Relaxed structures: P21 Te2O5(100) on F-43m GaAs(111)B

3 cells of Te2O5(100) on 8 of GaAs(111)B, with [001] along [10-1]; the film is strained by +1.1% and −1.5% in the plane and +0.1% along its normal. The learned potential PET-MAD placed the film on the substrate, for up to three pairs of terminations. DFT then relaxed up to 6 Å on each side of the interface, with the rest of the substrate held and the rest of the film rigid, and the same atoms of each slab alone.

The interface (As56Ga56O120Te48), relaxed in r2SCAN+rVV10:
280
Lattice="7.9899 0 0 0 13.8389 0 0 0 60.48" pbc="T T F"
As 5.987 5.761 7.826
As 1.992 12.681 7.826
Ga 5.987 3.704 9.384
Ga 4.208 6.794 9.392
Ga 7.767 6.79 9.394
Ga 1.992 10.624 9.384
Ga 0.213 13.713 9.392
Ga 3.772 13.71 9.394
As 5.984 1.148 9.913
As 1.989 8.068 9.913
Ga 1.994 3.463 10.267
Ga 5.989 10.382 10.267
As 1.994 1.129 10.532
As 4.017 4.624 10.536
As 7.96 4.619 10.532
As 5.988 8.049 10.532
As 0.022 11.543 10.536
As 3.965 11.538 10.532
Ga 5.992 1.155 12.63
Ga 1.997 8.075 12.63
Ga 1.997 1.166 12.954
Ga 0.011 4.606 12.954
Ga 3.985 4.607 12.957
Ga 5.992 8.085 12.954
Ga 4.006 11.526 12.954
Ga 7.98 11.526 12.957
As 0 2.307 13.688
As 3.995 2.307 13.688
As 1.998 5.766 13.688
As 5.992 5.766 13.688
As 0 9.226 13.688
As 3.995 9.226 13.688
As 1.998 12.686 13.688
As 5.992 12.686 13.688
Ga 0 2.307 16.134
Ga 3.995 2.307 16.134
Ga 1.998 5.766 16.134
Ga 5.992 5.766 16.134
Ga 0 9.226 16.134
Ga 3.995 9.226 16.134
Ga 1.998 12.686 16.134
Ga 5.992 12.686 16.134
As 0 0 16.95
As 3.995 0 16.95
As 1.998 3.46 16.95
As 5.992 3.46 16.95
As 0 6.919 16.95
As 3.995 6.919 16.95
As 1.998 10.379 16.95
As 5.992 10.379 16.95
Ga 0 0 19.396
Ga 3.995 0 19.396
Ga 1.998 3.46 19.396
Ga 5.992 3.46 19.396
Ga 0 6.919 19.396
Ga 3.995 6.919 19.396
Ga 1.998 10.379 19.396
Ga 5.992 10.379 19.396
As 1.998 1.153 20.212
As 5.992 1.153 20.212
As 0 4.613 20.212
As 3.995 4.613 20.212
As 1.998 8.073 20.212
As 5.992 8.073 20.212
As 0 11.532 20.212
As 3.995 11.532 20.212
Ga 1.998 1.153 22.658
Ga 5.992 1.153 22.658
Ga 0 4.613 22.658
Ga 3.995 4.613 22.658
Ga 1.998 8.073 22.658
Ga 5.992 8.073 22.658
Ga 0 11.532 22.658
Ga 3.995 11.532 22.658
As 0 2.307 23.474
As 3.995 2.307 23.474
As 1.998 5.766 23.474
As 5.992 5.766 23.474
As 0 9.226 23.474
As 3.995 9.226 23.474
As 1.998 12.686 23.474
As 5.992 12.686 23.474
Ga 0 2.284 25.932
Ga 4.021 2.347 25.931
Ga 1.98 5.751 25.889
Ga 5.934 5.779 25.892
Ga 3.991 9.154 25.916
Ga 7.941 9.203 25.903
Ga 1.971 12.769 25.94
Ga 6.08 12.69 25.977
As 1.996 10.412 26.606
As 1.979 3.467 26.71
As 6.032 3.501 26.703
As 7.957 6.879 26.666
As 3.933 6.902 26.797
As 5.942 10.337 26.799
As 4.051 13.837 26.754
As 0.038 0 26.939
Ga 1.384 10.079 28.87
Ga 4.304 0.889 28.998
Ga 6.157 3.721 29.149
Ga 1.863 3.905 29.129
Ga 7.82 6.546 29.089
Ga 6.469 9.602 29.098
O 0.001 4.652 29.346
Ga 4.095 6.8 29.276
Ga 0.134 0.24 29.513
As 1.836 7.916 29.828
As 2.163 1.605 29.925
As 4.003 4.645 30.22
As 7.811 11.305 30.178
As 6.198 1.527 30.265
As 6.035 7.659 30.358
O 0.57 13.244 31.213
O 1.17 8.316 31.449
O 2.477 1.522 31.676
O 2.438 10.845 32.079
O 2.368 6.119 32.276
Te 0.79 9.979 32.482
Te 0.449 0.775 32.593
Te 0.598 5.417 32.629
O 7.084 9.098 32.995
Te 3.722 7.263 33.23
O 4.826 10.377 33.168
Te 3.814 11.955 33.227
O 6.856 13.643 33.224
O 6.874 4.465 33.26
Te 3.822 2.791 33.44
O 4.685 5.667 33.398
O 4.713 1.163 33.457
O 1.484 4.101 33.717
O 1.591 13.525 33.739
O 1.708 8.92 33.844
O 0.183 11.193 33.952
O 0.139 6.59 34.083
O 7.888 1.855 34.411
O 5.116 8.041 34.629
Te 6.124 9.621 34.597
O 2.57 2.11 34.724
O 2.739 11.402 34.716
Te 6.011 5.047 34.833
O 2.749 6.784 34.822
O 4.993 12.58 34.772
Te 6.03 0.33 34.869
O 4.938 3.452 34.938
Te 1.146 12.328 35.242
Te 1.177 7.749 35.318
Te 0.995 3.076 35.356
O 7.564 8.597 35.699
O 7.509 13.077 35.769
O 7.488 4.07 35.866
O 2.253 4.201 36.343
O 2.355 8.788 36.421
O 2.282 13.437 36.354
O 0.858 6.507 36.738
O 0.889 11.066 36.67
O 0.825 1.901 36.843
O 3.61 1.712 37.408
O 3.61 6.325 37.408
O 3.61 10.938 37.408
Te 2.035 0.792 37.83
Te 2.035 5.405 37.83
Te 2.035 10.018 37.83
O 0.42 4.404 38.329
O 0.42 9.017 38.329
O 0.42 13.63 38.329
O 6.023 0.959 38.522
Te 5.171 2.63 38.463
O 6.023 5.572 38.522
Te 5.171 7.243 38.463
O 6.023 10.184 38.522
Te 5.171 11.856 38.463
O 3.051 4.23 39.011
O 3.051 8.843 39.011
O 3.051 13.456 39.011
O 1.497 1.874 39.356
O 1.497 6.487 39.356
O 1.497 11.1 39.356
Te 7.461 0.303 39.903
O 6.466 3.287 39.901
Te 7.461 4.916 39.903
O 6.466 7.9 39.901
Te 7.461 9.529 39.903
O 6.466 12.513 39.901
O 4.111 2.124 39.992
O 4.111 6.737 39.992
O 4.111 11.35 39.992
Te 2.545 3.08 40.515
Te 2.545 7.693 40.515
Te 2.545 12.306 40.515
O 0.915 3.874 40.95
O 0.915 8.487 40.95
O 0.915 13.1 40.95
O 3.727 4.181 41.584
O 3.727 8.794 41.584
O 3.727 13.407 41.584
O 2.239 1.812 41.916
O 2.239 6.425 41.916
O 2.239 11.038 41.916
O 5.031 1.712 42.598
O 5.031 6.325 42.598
O 5.031 10.938 42.598
Te 3.456 0.792 43.019
Te 3.456 5.405 43.019
Te 3.456 10.018 43.019
O 1.841 4.404 43.518
O 1.841 9.017 43.518
O 1.841 13.63 43.518
O 7.445 0.959 43.711
Te 6.592 2.63 43.652
O 7.445 5.572 43.711
Te 6.592 7.243 43.652
O 7.445 10.184 43.711
Te 6.592 11.856 43.652
O 4.473 4.23 44.201
O 4.473 8.843 44.201
O 4.473 13.456 44.201
O 2.919 1.874 44.545
O 2.919 6.487 44.545
O 2.919 11.1 44.545
Te 0.892 0.303 45.092
O 7.887 3.287 45.09
Te 0.892 4.916 45.092
O 7.887 7.9 45.09
Te 0.892 9.529 45.092
O 7.887 12.513 45.09
O 5.533 2.124 45.182
O 5.533 6.737 45.182
O 5.533 11.35 45.182
Te 3.966 3.08 45.704
Te 3.966 7.693 45.704
Te 3.966 12.306 45.704
O 2.336 3.874 46.139
O 2.336 8.487 46.139
O 2.336 13.1 46.139
O 5.147 4.121 46.842
O 5.147 8.734 46.842
O 5.147 13.347 46.842
O 3.663 1.827 47.129
O 3.663 6.44 47.129
O 3.663 11.053 47.129
O 6.418 1.645 47.793
O 6.418 6.258 47.793
O 6.418 10.87 47.793
Te 4.835 0.774 48.247
Te 4.835 5.388 48.247
Te 4.835 10 48.247
O 3.254 4.427 48.741
O 3.254 9.04 48.741
O 3.254 13.653 48.741
O 0.905 0.974 48.809
Te 7.966 2.614 48.814
O 0.905 5.587 48.809
Te 7.966 7.226 48.814
O 0.905 10.2 48.809
Te 7.966 11.839 48.814
O 5.891 4.28 49.524
O 5.891 8.893 49.524
O 5.891 13.506 49.524
O 4.296 1.902 49.8
O 4.296 6.515 49.8
O 4.296 11.128 49.8
O 1.355 3.261 50.222
O 1.355 7.874 50.222
O 1.355 12.487 50.222
Te 2.236 0.308 50.322
Te 2.236 4.92 50.322
Te 2.236 9.534 50.322
O 7.001 2.183 50.416
O 7.001 6.795 50.416
O 7.001 11.409 50.416
Te 5.311 3.065 50.947
Te 5.311 7.677 50.947
Te 5.311 12.29 50.947
O 3.747 4.08 51.366
O 3.747 8.693 51.366
O 3.747 13.306 51.366
O 5.659 2.624 52.64
O 5.659 7.237 52.64
O 5.659 11.85 52.64
